Relaxed surfaces of CuCl2 (Pnnm)

Miller indices refer to the conventional cell with roughly a = 5.9 Å, b = 6.6 Å, c = 3.3 Å. A slab's termination, or an adsorbate's site, needn't be the most stable one. Unless it was free, the lattice is the bulk crystal's, which may come from another functional.

A (010) slab (32 Cl and 16 Cu atoms), relaxed in r2SCAN+rVV10:
48
Lattice="5.8055 0 0 0 13.2114 0 0 0 25.805" pbc="T T F"
Cl 1.229 1.644 7.005
Cl 1.228 4.946 7.012
Cl 1.229 8.25 7.005
Cl 1.228 11.552 7.012
Cu 0.055 3.29 8.009
Cu 0.054 6.603 8.005
Cu 0.055 9.895 8.009
Cu 0.054 13.209 8.005
Cl 4.517 1.643 8.81
Cl 4.52 4.947 8.814
Cl 4.517 8.248 8.81
Cl 4.52 11.553 8.814
Cl 1.616 3.29 10.368
Cl 1.614 6.595 10.364
Cl 1.616 9.896 10.368
Cl 1.614 13.201 10.364
Cu 2.906 1.635 11.245
Cu 2.913 4.948 11.231
Cu 2.906 8.24 11.245
Cu 2.913 11.554 11.231
Cl 4.188 3.292 12.122
Cl 4.189 6.593 12.126
Cl 4.188 9.898 12.122
Cl 4.189 13.199 12.126
Cl 1.285 1.635 13.683
Cl 1.286 4.94 13.679
Cl 1.285 8.241 13.683
Cl 1.286 11.546 13.679
Cu 0.003 3.293 14.56
Cu 0.01 6.585 14.574
Cu 0.003 9.898 14.56
Cu 0.01 13.19 14.574
Cl 4.518 1.637 15.437
Cl 4.516 4.938 15.441
Cl 4.518 8.243 15.437
Cl 4.516 11.543 15.441
Cl 1.614 3.285 16.995
Cl 1.617 6.586 16.991
Cl 1.614 9.89 16.995
Cl 1.617 13.191 16.991
Cu 2.958 1.638 17.796
Cu 2.956 4.93 17.799
Cu 2.958 8.243 17.796
Cu 2.956 11.536 17.799
Cl 4.131 3.283 18.8
Cl 4.131 6.587 18.793
Cl 4.131 9.889 18.8
Cl 4.131 13.192 18.793

A (120) slab (64 Cl and 32 Cu atoms), relaxed in r2SCAN+rVV10 with the first 28 atoms held:
96
Lattice="13.2114 0 0 -3.3105 13.3611 0 0 0 25.7133" pbc="T T F"
Cu -1.653 10.983 11.496
Cu 1.661 10.972 11.504
Cu 4.953 10.983 11.496
Cu 8.266 10.972 11.504
Cl -1.645 8.374 12.815
Cl 1.66 8.371 12.818
Cl 4.961 8.374 12.815
Cl 8.266 8.371 12.818
Cu 0.002 6.82 12.93
Cu 3.316 6.819 12.943
Cu 6.608 6.82 12.93
Cu 9.922 6.819 12.943
Cl 0.003 11.667 12.894
Cl 3.308 11.666 12.898
Cl 6.609 11.667 12.894
Cl 9.913 11.666 12.898
Cl 0.011 1.972 12.974
Cl 3.315 1.971 12.978
Cl 6.616 1.972 12.974
Cl 9.921 1.971 12.978
Cl 1.658 5.268 13.055
Cl 4.963 5.265 13.057
Cl 8.264 5.268 13.055
Cl 11.569 5.265 13.057
Cu 1.658 2.667 14.369
Cu 4.971 2.656 14.376
Cu 8.263 2.667 14.369
Cu 11.577 2.656 14.376
Cl -1.653 11.67 7.008
Cl 1.65 11.671 7.002
Cl 4.953 11.67 7.008
Cl 8.255 11.671 7.002
Cl 0.004 5.268 7.235
Cl 3.305 5.266 7.23
Cl 6.609 5.268 7.235
Cl 9.911 5.266 7.23
Cu 0.003 10.147 7.249
Cu 3.297 10.147 7.248
Cu 6.609 10.147 7.249
Cu 9.903 10.147 7.248
Cl -1.653 8.586 7.263
Cl 1.651 8.585 7.262
Cl 4.952 8.586 7.263
Cl 8.256 8.585 7.262
Cu 1.66 5.945 8.619
Cu 4.953 5.95 8.616
Cu 8.266 5.945 8.619
Cu 11.558 5.95 8.616
Cl 1.66 3.305 9.944
Cl 4.962 3.307 9.932
Cl 8.266 3.305 9.944
Cl 11.567 3.307 9.932
Cl 0.003 6.635 10.028
Cl 3.307 6.635 10.029
Cl 6.608 6.635 10.028
Cl 9.912 6.635 10.029
Cl 0.005 10.293 10.105
Cl 3.306 10.296 10.099
Cl 6.611 10.293 10.105
Cl 9.911 10.296 10.099
Cl 1.659 0.22 10.184
Cl 4.964 0.219 10.179
Cl 8.264 0.22 10.184
Cl 11.57 0.219 10.179
Cu 0.003 1.78 10.192
Cu 3.316 1.778 10.2
Cu 6.609 1.78 10.192
Cu 9.921 1.778 10.2
Cl 1.665 0.003 15.745
Cl 4.971 0.002 15.749
Cl 8.271 0.003 15.745
Cl 11.576 0.002 15.749
Cu 0.003 11.816 15.691
Cu 3.315 11.813 15.699
Cu 6.609 11.816 15.691
Cu 9.921 11.813 15.699
Cl 0.013 3.283 15.789
Cl 3.314 3.281 15.785
Cl 6.618 3.283 15.789
Cl 9.92 3.281 15.785
Cl 0.011 6.976 15.867
Cl 3.315 6.979 15.866
Cl 6.616 6.976 15.867
Cl 9.921 6.979 15.866
Cl -1.643 10.274 15.917
Cl 1.657 10.274 15.905
Cl 4.963 10.274 15.917
Cl 8.263 10.274 15.905
Cu -1.635 7.772 17.211
Cu 1.659 7.773 17.209
Cu 4.97 7.772 17.211
Cu 8.265 7.773 17.209
Cl 0.012 8.359 18.639
Cl 3.314 8.36 18.635
Cl 6.618 8.359 18.639
Cl 9.92 8.36 18.635

A (210) slab (80 Cl and 40 Cu atoms), relaxed in r2SCAN+rVV10 with the first 48 atoms held:
120
Lattice="13.2114 0 0 -6.6211 14.44 0 0 0 28.4645" pbc="T T F"
Cu 1.661 0.468 11.887
Cu 4.953 0.481 11.888
Cu 8.266 0.468 11.887
Cu 11.558 0.481 11.888
Cl 1.652 3.349 12.386
Cl 8.258 3.349 12.386
Cl 4.953 3.353 12.386
Cl 11.559 3.353 12.386
Cl -3.306 9.14 13.015
Cl -0.005 9.143 13.012
Cl 3.3 9.14 13.015
Cl 6.601 9.143 13.012
Cu 0.005 4.664 13.221
Cu 3.297 4.672 13.212
Cu 6.611 4.664 13.221
Cu 9.903 4.672 13.212
Cl 0.003 0.196 13.418
Cl 3.308 0.193 13.421
Cl 6.609 0.196 13.418
Cl 9.913 0.193 13.421
Cl -1.65 5.984 14.047
Cl 1.65 5.988 14.047
Cl 4.955 5.984 14.047
Cl 8.256 5.988 14.047
Cu -1.65 8.855 14.545
Cu 1.642 8.868 14.546
Cu 4.956 8.855 14.545
Cu 8.248 8.868 14.546
Cl -4.963 11.74 15.043
Cl -1.658 11.736 15.044
Cl 1.643 11.74 15.043
Cl 4.948 11.736 15.044
Cl 0.005 3.087 15.672
Cl 3.306 3.09 15.67
Cl 6.611 3.087 15.672
Cl 9.911 3.09 15.67
Cu -3.305 13.051 15.879
Cu -0.013 13.059 15.869
Cu 3.301 13.051 15.879
Cu 6.593 13.059 15.869
Cl -3.308 8.583 16.076
Cl -0.003 8.58 16.079
Cl 3.298 8.583 16.076
Cl 6.603 8.58 16.079
Cl -4.961 14.371 16.705
Cl -1.66 14.375 16.705
Cl 1.645 14.371 16.705
Cl 4.946 14.375 16.705
Cl 1.652 1.03 7.057
Cl 4.953 1.03 7.061
Cl 8.258 1.03 7.057
Cl 11.559 1.03 7.061
Cl -0.004 6.789 7.697
Cl 3.3 6.788 7.701
Cl 6.602 6.789 7.697
Cl 9.906 6.788 7.701
Cu 0.004 2.276 7.966
Cu 3.297 2.278 7.964
Cu 6.61 2.276 7.966
Cu 9.903 2.278 7.964
Cl -1.651 3.632 8.735
Cl 1.651 3.636 8.731
Cl 4.954 3.632 8.735
Cl 8.256 3.636 8.731
Cu -1.649 6.477 9.212
Cu 1.643 6.483 9.212
Cu 4.956 6.477 9.212
Cu 8.249 6.483 9.212
Cl -1.658 9.461 9.677
Cl 1.642 9.467 9.674
Cl 4.948 9.461 9.677
Cl 8.248 9.467 9.674
Cl 0.005 0.709 10.347
Cl 3.306 0.714 10.344
Cl 6.611 0.709 10.347
Cl 9.911 0.714 10.344
Cu -3.307 10.68 10.633
Cu -0.013 10.685 10.63
Cu 3.299 10.68 10.633
Cu 6.593 10.685 10.63
Cl -0.003 6.251 10.767
Cl 3.299 6.251 10.765
Cl 6.603 6.251 10.767
Cl 9.905 6.251 10.765
Cl -4.961 12.029 11.402
Cl -1.66 12.034 11.396
Cl 1.644 12.029 11.402
Cl 4.945 12.034 11.396
Cu 1.66 2.801 17.212
Cu 4.953 2.805 17.212
Cu 8.266 2.801 17.212
Cu 11.559 2.805 17.212
Cl -1.653 5.719 17.704
Cl 1.652 5.711 17.711
Cl 4.953 5.719 17.704
Cl 8.258 5.711 17.711
Cl -3.307 11.484 18.308
Cl -0.005 11.489 18.308
Cl 3.299 11.484 18.308
Cl 6.601 11.489 18.308
Cu 0.005 7.072 18.445
Cu 3.298 7.079 18.44
Cu 6.61 7.072 18.445
Cu 9.904 7.079 18.44
Cl 0.003 2.528 18.733
Cl 3.307 2.526 18.736
Cl 6.609 2.528 18.733
Cl 9.913 2.526 18.736
Cl -1.65 8.302 19.406
Cl 1.649 8.304 19.406
Cl 4.955 8.302 19.406
Cl 8.255 8.304 19.406
Cu -4.964 11.174 19.835
Cu -1.651 11.17 19.835
Cu 1.642 11.174 19.835
Cu 4.954 11.17 19.835
Cl -3.308 11.017 21.363
Cl -0.004 11.022 21.367
Cl 3.298 11.017 21.363
Cl 6.602 11.022 21.367

A (100) slab (32 Cl and 16 Cu atoms), relaxed in r2SCAN+rVV10:
48
Lattice="7.3934 0 0 -1.4777 11.8129 0 0 0 25.4299" pbc="T T F"
Cl 1.478 1.107 7.076
Cl 2.958 4.058 7.082
Cl 4.436 7.014 7.076
Cl 5.916 9.965 7.082
Cu 1.53 2.921 8.415
Cu 3.017 5.882 8.416
Cu 4.488 8.827 8.415
Cu -1.419 11.789 8.416
Cl -0.051 1.872 9.659
Cl 1.431 4.824 9.659
Cl 2.907 7.778 9.659
Cl 4.389 10.731 9.659
Cl 3.669 1.86 9.946
Cl 5.153 4.813 9.947
Cl -0.767 7.766 9.946
Cl 0.718 10.72 9.947
Cu 3.707 0.001 11.253
Cu 5.169 2.951 11.258
Cu -0.729 5.908 11.253
Cu 0.734 8.857 11.258
Cl 5.196 1.098 12.563
Cl 6.67 4.051 12.562
Cl 0.76 7.004 12.563
Cl 2.235 9.957 12.562
Cl 1.499 1.098 12.867
Cl 2.974 4.051 12.868
Cl 4.457 7.004 12.867
Cl 5.931 9.957 12.868
Cu 0.01 0.001 14.177
Cu 1.473 2.951 14.172
Cu 2.968 5.908 14.177
Cu 4.431 8.857 14.172
Cl -0.028 1.86 15.484
Cl 1.457 4.813 15.482
Cl 2.93 7.766 15.484
Cl 4.414 10.72 15.482
Cl 3.645 1.872 15.771
Cl 5.128 4.824 15.771
Cl -0.79 7.778 15.771
Cl 0.693 10.731 15.771
Cu 5.227 2.921 17.015
Cu -0.68 5.882 17.014
Cu 0.791 8.827 17.015
Cu 2.278 11.789 17.014
Cl 6.654 4.058 18.348
Cl 2.219 9.965 18.348
Cl 5.175 1.107 18.354
Cl 0.739 7.014 18.354

A (110) slab (80 Cl and 40 Cu atoms), relaxed in r2SCAN+rVV10 with the first 40 atoms held:
120
Lattice="9.4003 0 0 4.6527 12.365 0 0 0 34.6826" pbc="T T F"
Cl 9.64 1.684 13.374
Cl 10.799 4.774 13.372
Cl 11.966 7.866 13.374
Cl 13.125 10.957 13.372
Cl 6.163 1.221 14.522
Cl 7.329 4.313 14.526
Cl 8.49 7.403 14.522
Cl 9.656 10.496 14.526
Cl 2.947 2.433 15.798
Cl 4.108 5.524 15.794
Cl 5.274 8.616 15.798
Cl 6.434 11.706 15.794
Cl 8.871 1.971 16.947
Cl 10.038 5.063 16.948
Cl 11.197 8.153 16.947
Cl 12.365 11.245 16.948
Cu 2.173 0.953 17.34
Cu 6.877 0.952 17.335
Cu 3.352 4.05 17.343
Cu 8.049 4.052 17.347
Cu 4.5 7.136 17.34
Cu 9.203 7.134 17.335
Cu 5.678 10.233 17.343
Cu 10.375 10.234 17.347
Cl 6.055 3.033 17.736
Cl 7.213 6.123 17.734
Cl 8.381 9.215 17.736
Cl 9.54 12.306 17.734
Cl 2.578 2.57 18.885
Cl 3.744 5.662 18.888
Cl 4.904 8.753 18.885
Cl 6.07 11.845 18.888
Cl 7.596 0.69 20.157
Cl 8.762 3.783 20.16
Cl 9.923 6.873 20.157
Cl 11.088 9.965 20.16
Cl 4.127 0.229 21.311
Cl 5.286 3.32 21.309
Cl 6.453 6.412 21.311
Cl 7.612 9.502 21.309
Cl 1.901 2.817 7.088
Cl 3.064 5.909 7.093
Cl 4.227 8.999 7.088
Cl 5.391 12.091 7.093
Cl 7.79 2.371 8.178
Cl 8.949 5.461 8.176
Cl 10.116 8.554 8.178
Cl 11.276 11.644 8.176
Cu 1.151 1.341 8.624
Cu 2.307 4.424 8.623
Cu 3.477 7.523 8.624
Cu 4.633 10.606 8.623
Cu 5.852 1.339 8.738
Cu 7.009 4.423 8.733
Cu 8.179 7.521 8.738
Cu 9.335 10.606 8.733
Cl 3.846 0.326 9.047
Cl 5.004 3.417 9.037
Cl 6.173 6.508 9.047
Cl 7.331 9.599 9.037
Cl 1.518 2.962 10.178
Cl 2.681 6.052 10.176
Cl 3.844 9.145 10.178
Cl 5.007 12.235 10.176
Cl 6.548 1.079 11.434
Cl 7.708 4.168 11.43
Cl 8.875 7.261 11.434
Cl 10.035 10.351 11.43
Cl 3.061 0.62 12.59
Cl 4.228 3.712 12.59
Cl 5.387 6.802 12.59
Cl 6.554 9.894 12.59
Cu 3.384 5.787 12.947
Cu 5.71 11.969 12.947
Cu 2.23 2.704 12.962
Cu 6.945 2.698 12.983
Cu 8.089 5.785 12.979
Cu 4.556 8.887 12.962
Cu 9.271 8.881 12.983
Cu 10.416 11.967 12.979
Cu 3.295 2.299 21.72
Cu 7.981 2.305 21.699
Cu 4.468 5.399 21.736
Cu 9.162 5.401 21.704
Cu 5.622 8.482 21.72
Cu 10.307 8.488 21.699
Cu 6.794 11.582 21.736
Cu 11.489 11.584 21.704
Cl 1.297 1.292 22.093
Cl 2.465 4.384 22.092
Cl 3.624 7.474 22.093
Cl 4.791 10.566 22.092
Cl 8.377 3.925 23.248
Cl 10.704 10.107 23.248
Cl 7.217 0.835 23.252
Cl 9.543 7.018 23.252
Cl 4.007 2.041 24.505
Cl 5.171 5.134 24.506
Cl 6.333 8.224 24.505
Cl 7.497 11.316 24.506
Cl 9.921 1.587 25.645
Cl 11.079 4.678 25.635
Cl 12.248 7.769 25.645
Cl 13.406 10.86 25.635
Cu 7.917 0.58 25.949
Cu 9.073 3.665 25.944
Cu 10.243 6.763 25.949
Cu 11.399 9.847 25.944
Cu 3.218 0.58 26.06
Cu 4.374 3.663 26.059
Cu 5.545 6.762 26.06
Cu 6.701 9.845 26.059
Cl 7.136 2.632 26.505
Cl 8.303 5.725 26.507
Cl 9.462 8.815 26.505
Cl 10.629 11.907 26.507
Cl 3.624 2.187 27.595
Cl 4.787 5.277 27.59
Cl 5.951 8.369 27.595
Cl 7.113 11.46 27.59
